Relaxed surfaces of La4Ni3O10 (Cmce)

Miller indices refer to the conventional cell with roughly a = 5.4 Å, b = 28.0 Å, c = 5.5 Å. A slab's termination, or an adsorbate's site, needn't be the most stable one. Unless it was free, the lattice is the bulk crystal's, which may come from another functional.

A (010) slab (8 La, 6 Ni and 20 O atoms, net moment 8 μB), relaxed in r2SCAN:
34
Lattice="5.4074 0 0 0 5.498 0 0 0 27.6893" pbc="T T F"
O 2.778 3.04 7.839
O 0.075 5.203 7.839
La 5.231 2.845 8.225
La 2.527 5.398 8.225
O 3.836 1.162 9.692
O 1.132 1.583 9.692
Ni 5.393 0.01 9.918
Ni 2.689 2.734 9.918
O 4.251 3.915 10.12
O 1.547 4.327 10.12
O 5.368 0.332 11.911
O 2.664 2.412 11.911
La 0.124 2.751 11.941
La 2.828 5.492 11.941
O 4.176 3.999 13.571
O 1.472 4.243 13.571
Ni 2.703 2.747 13.825
Ni 0 5.496 13.825
O 3.935 1.25 14.078
O 1.231 1.494 14.078
La 2.579 0.002 15.708
La 5.283 2.743 15.708
O 2.742 3.081 15.738
O 0.039 5.161 15.738
O 3.859 1.166 17.529
O 1.156 1.578 17.529
Ni 2.718 2.759 17.731
Ni 0.014 5.483 17.731
O 4.275 3.911 17.957
O 1.571 4.332 17.957
La 2.879 0.096 19.424
La 0.176 2.649 19.424
O 5.332 0.291 19.81
O 2.628 2.454 19.81

A (171) slab (32 La, 24 Ni and 80 O atoms, net moment 32 μB), relaxed in r2SCAN:
136
Lattice="7.7115 0 0 -2.1521 19.3975 0 0 0 26.5818" pbc="T T F"
O 3.661 12.532 8.033
O -0.129 8.809 8.07
O 3.799 1.666 8.2
O -0.046 3.614 8.211
O 3.68 7.023 8.169
O -0.137 14.505 8.162
O 5.549 17.625 8.213
La 5.71 13.223 8.824
O 5.689 5.351 8.949
La 1.634 13.222 8.914
Ni -0.167 10.442 9.033
O 5.6 10.775 9.023
La 5.713 2.655 9.141
La 1.759 7.911 9.128
La 5.646 7.918 9.066
O 1.784 10.805 9.12
Ni 3.698 10.935 9.126
O 3.569 19.297 9.148
Ni 3.802 0.116 9.209
La 1.873 2.662 9.182
Ni -0.139 5.163 9.225
Ni 3.786 5.48 9.225
La -0.389 16.637 9.214
Ni 5.519 19.267 9.23
O 1.883 0.095 9.324
O 1.817 5.343 9.363
La 3.736 16.89 9.423
O 1.618 17.763 10.039
O 3.903 3.862 10.237
O -0.227 6.803 10.235
O 3.727 9.345 10.217
O 5.311 15.121 10.18
O 7.523 1.485 10.306
O -0.248 12.4 10.405
O 1.888 14.917 10.55
O -0.159 9.612 10.758
O 3.756 12.156 10.774
O 5.487 18.143 10.83
O 3.938 1.091 10.901
O -0.196 4.231 10.911
O 3.847 6.5 10.862
La 1.823 10.631 11.634
La 5.586 10.653 11.613
O 1.882 2.655 11.665
O -0.269 16.463 11.669
O 1.778 8.034 11.781
Ni 1.682 16.649 11.81
La 1.914 0.009 11.882
Ni -0.044 2.666 11.934
Ni 3.786 2.692 11.908
La 1.796 5.34 11.87
La 5.655 5.334 11.931
Ni -0.127 8.087 11.861
Ni 3.735 8.133 11.883
Ni 5.571 16.627 11.944
La 5.788 0.04 11.975
O 5.689 8.186 11.971
O 3.655 16.74 11.991
O 5.714 2.707 12.133
La 3.611 14.114 12.12
La -0.111 14.055 12.186
O 0.093 1.125 13.03
O 3.623 4.254 13.01
O 1.526 18.241 13.016
O -0.082 6.662 13.147
O 1.631 12.509 13.067
O 5.607 15.099 13.054
O 3.619 9.766 13.184
O 5.732 12.313 13.398
O 1.722 15.418 13.435
O 3.744 6.98 13.528
O 0.008 9.57 13.515
O 3.699 1.557 13.551
O 0.113 3.839 13.565
O 5.728 17.826 13.572
La 1.751 8.024 14.396
O 3.637 19.372 14.449
La 5.74 7.965 14.462
Ni 3.835 0.016 14.648
La 5.715 2.641 14.607
O 5.696 5.339 14.591
Ni 3.78 5.452 14.637
O 3.662 13.893 14.611
La 1.877 2.673 14.7
Ni 5.616 13.947 14.699
Ni 1.766 13.992 14.72
La -0.156 16.739 14.711
La 3.696 16.745 14.651
Ni -2.146 19.387 14.674
Ni -0.042 5.43 14.772
O -0.138 14.045 14.801
O 1.91 0.026 14.917
O 1.908 5.616 14.913
La -0.183 11.448 14.947
La 3.765 11.426 14.969
O -0.146 1.591 15.68
O 5.504 15.579 15.72
O 1.836 17.848 15.671
O 3.864 3.937 15.752
O 5.595 9.924 15.807
O 1.798 12.467 15.823
O -0.249 7.162 16.032
O 1.887 9.679 16.177
O 3.98 1.196 16.276
O 1.867 15.276 16.346
O 5.448 18.217 16.344
O 4.04 6.958 16.402
O 5.624 12.735 16.364
O 0.022 4.316 16.542
La 5.615 5.19 17.159
O -0.177 16.737 17.219
O 1.908 2.586 17.257
La 1.919 0.02 17.4
La 5.79 0.027 17.441
Ni -0.01 2.566 17.372
Ni 3.832 2.813 17.351
O 5.782 2.782 17.434
La 2.029 5.442 17.368
Ni 5.565 16.599 17.356
Ni 1.778 16.916 17.356
Ni 5.653 11.144 17.456
O -0.145 11.274 17.462
Ni 1.807 11.637 17.548
La -0.119 14.168 17.454
La 3.705 14.161 17.516
O 3.751 11.304 17.559
O 3.663 16.728 17.633
La 0.006 8.857 17.668
La 3.641 8.856 17.757
O -0.007 1.016 18.382
O 3.802 4.454 18.368
O 1.777 7.574 18.42
O 5.672 15.056 18.413
O 1.685 18.465 18.37
O 5.69 9.547 18.548
O 1.768 13.27 18.512

A (001) slab (16 La, 12 Ni and 40 O atoms, net moment 16 μB), relaxed in r2SCAN with the first 28 atoms held:
68
Lattice="5.4074 0 0 -2.7037 13.9353 0 0 0 26.6359" pbc="T T F"
O 2.704 1.882 11.598
O 0 7.911 11.719
Ni 2.704 0 11.943
Ni 2.704 3.864 11.933
La 2.704 8.399 11.887
La 2.704 12.049 11.934
La 0 1.887 11.952
La 0 5.537 12
Ni 0 10.071 11.954
O 2.704 6.025 12.168
O 0 12.054 12.289
O 1.352 0.275 13.318
O 4.056 0.275 13.318
O 1.352 3.686 13.318
O 4.056 3.686 13.318
O -1.352 9.856 13.318
O 1.352 9.856 13.318
O 2.704 12.054 14.347
O 0 6.025 14.468
La 2.704 5.537 14.636
Ni 0 0 14.692
La 2.704 1.887 14.683
Ni 0 3.864 14.703
La 0 8.399 14.749
Ni 2.704 10.071 14.682
La 0 12.049 14.701
O 2.704 7.911 14.917
O 0 1.882 15.038
O 3.679 3.821 8.137
O 1.788 0.042 8.184
O 0.945 10.037 8.153
O 2.764 11.987 8.858
La 0 12.034 9.13
La 2.755 1.86 9.216
Ni -0.14 3.882 9.209
La 2.771 5.569 9.21
O -0.022 5.92 9.208
Ni 2.541 10.125 9.187
Ni -2.504 13.875 9.2
La 0.014 8.336 9.281
O -0.008 1.922 9.394
O 2.687 8.026 9.405
O 1.294 13.725 10.342
O 1.432 3.981 10.379
O -1.269 10.192 10.379
O 4.134 4.065 10.742
O 1.474 10.24 10.777
O -1.487 13.727 10.808
O 1.217 13.727 15.828
O 1.431 4.065 15.894
O -1.229 10.24 15.859
O 4.136 3.981 16.257
O 1.434 10.192 16.257
O -1.409 13.725 16.294
O 2.696 1.922 17.242
O -0.017 8.026 17.23
La 0.051 1.86 17.42
Ni 2.563 3.882 17.427
La 0.068 5.569 17.426
O 2.682 5.92 17.428
La 2.718 8.336 17.355
Ni -0.163 10.125 17.449
Ni 0.2 13.875 17.436
La 2.704 12.034 17.506
O 0.06 11.987 17.778
O 4.492 0.042 18.452
O 0.975 3.821 18.499
O -1.759 10.037 18.483

A (131) slab (24 La, 18 Ni and 60 O atoms, net moment 24 μB), relaxed in r2SCAN:
102
Lattice="7.7115 0 0 -2.024 15.0876 0 0 0 27.9935" pbc="T T F"
O 3.656 7.559 8.081
O 1.706 9.298 8.527
O 5.597 9.31 8.533
Ni 3.649 9.367 8.533
Ni -0.205 9.691 8.613
O -0.243 5.692 8.942
La 1.737 6.923 9.39
La 5.543 6.944 9.442
O 3.632 11.278 9.433
O -0.19 11.359 9.62
O -0.209 8.475 10.134
La -0.268 13.585 10.141
O 3.762 2.562 10.175
O 1.769 4.334 10.205
La 3.652 13.472 10.185
O 1.706 14.75 10.303
O 3.672 8.849 10.401
O 7.637 0.124 10.467
Ni -0.12 4.619 10.451
Ni 3.659 4.353 10.566
O 5.613 4.46 10.691
O 3.583 6.202 10.82
La 1.744 10.257 10.79
La 5.569 10.26 10.804
La 1.852 1.989 11.349
La 5.6 1.99 11.43
O 5.44 12.541 11.581
O -0.106 6.088 11.65
O 1.903 12.439 11.84
O 0.005 3.406 11.915
Ni 3.66 7.885 11.975
O 5.557 7.864 11.985
Ni -0.19 7.979 12.007
O 1.772 8.034 12.006
O -0.195 14.272 12.373
Ni 1.731 14.462 12.359
Ni 5.594 14.489 12.382
O 3.668 14.64 12.43
O 3.531 4.048 12.481
O -0.282 9.942 12.699
O 3.555 1.32 12.869
La 5.584 5.419 13.027
O 3.763 9.916 12.992
La 1.681 5.439 13.106
O 0.082 1.124 13.433
O 5.687 2.82 13.71
O 3.651 7.029 13.669
La -0.141 12.158 13.674
La 3.635 12.184 13.652
O -0.163 7.432 13.857
Ni -0.128 2.955 13.997
Ni 3.728 2.955 13.997
O 5.595 13.566 14.137
O 1.768 3.091 14.284
La 1.796 8.814 14.342
La 5.572 8.84 14.32
O 1.78 13.969 14.324
O -0.338 4.786 14.56
La 5.774 0.472 14.887
La 1.871 0.492 14.966
O 1.668 11.082 15.001
O 3.901 4.591 15.125
O 5.713 11.056 15.294
O 3.925 1.863 15.513
O 1.764 6.358 15.564
Ni -0.163 6.509 15.611
Ni 3.7 6.536 15.635
O 5.626 6.726 15.621
O 3.659 12.964 15.987
Ni 5.621 13.019 15.986
O -0.126 13.134 16.009
Ni 1.772 13.113 16.018
O -0.261 2.504 16.079
O 3.528 8.559 16.153
O 5.537 14.91 16.343
O -0.008 8.457 16.413
La 1.855 3.921 16.564
La 5.604 3.922 16.644
La -0.137 10.738 17.189
La 3.687 10.741 17.204
O 1.848 14.796 17.173
O 1.842 1.451 17.303
Ni 3.797 1.557 17.428
Ni -0.136 1.291 17.543
O -0.182 5.787 17.527
O 1.759 12.149 17.593
O 3.725 6.248 17.691
O 5.686 1.577 17.788
O 3.693 3.349 17.818
La 1.78 7.526 17.809
La 5.7 7.413 17.853
O 5.64 12.523 17.859
O 5.621 9.639 18.374
O 1.799 9.721 18.561
La -0.112 14.054 18.552
La 3.695 14.075 18.603
O -0.013 0.219 19.052
Ni 5.637 11.307 19.38
Ni 1.782 11.631 19.461
O -0.166 11.689 19.46
O 3.726 11.7 19.466
O 1.775 13.439 19.912
